Relaxed crystal structures

ZrF2 (P63/mmc), relaxed in r2SCAN+rVV10:
{"group": "P6_3/mmc", "cell": {"a": 3.077, "c": 9.9}, "sites": [["Zr", "2c", "1/3", "2/3", 0.25], ["F", "4f", "1/3", "2/3", 0.6115]]}

TiO2 (P63/mmc), relaxed in r2SCAN+rVV10:
{"group": "P6_3/mmc", "cell": {"a": 2.863, "c": 9.465}, "sites": [["Ti", "2c", "1/3", "2/3", 0.25], ["O", "4f", "1/3", "2/3", 0.6322]]}

WO2 (P63/mmc), relaxed in rev-vdW-DF2:
{"group": "P6_3/mmc", "cell": {"a": 2.826, "c": 10.082}, "sites": [["W", "2c", "1/3", "2/3", 0.25], ["O", "4f", "1/3", "2/3", 0.6276]]}
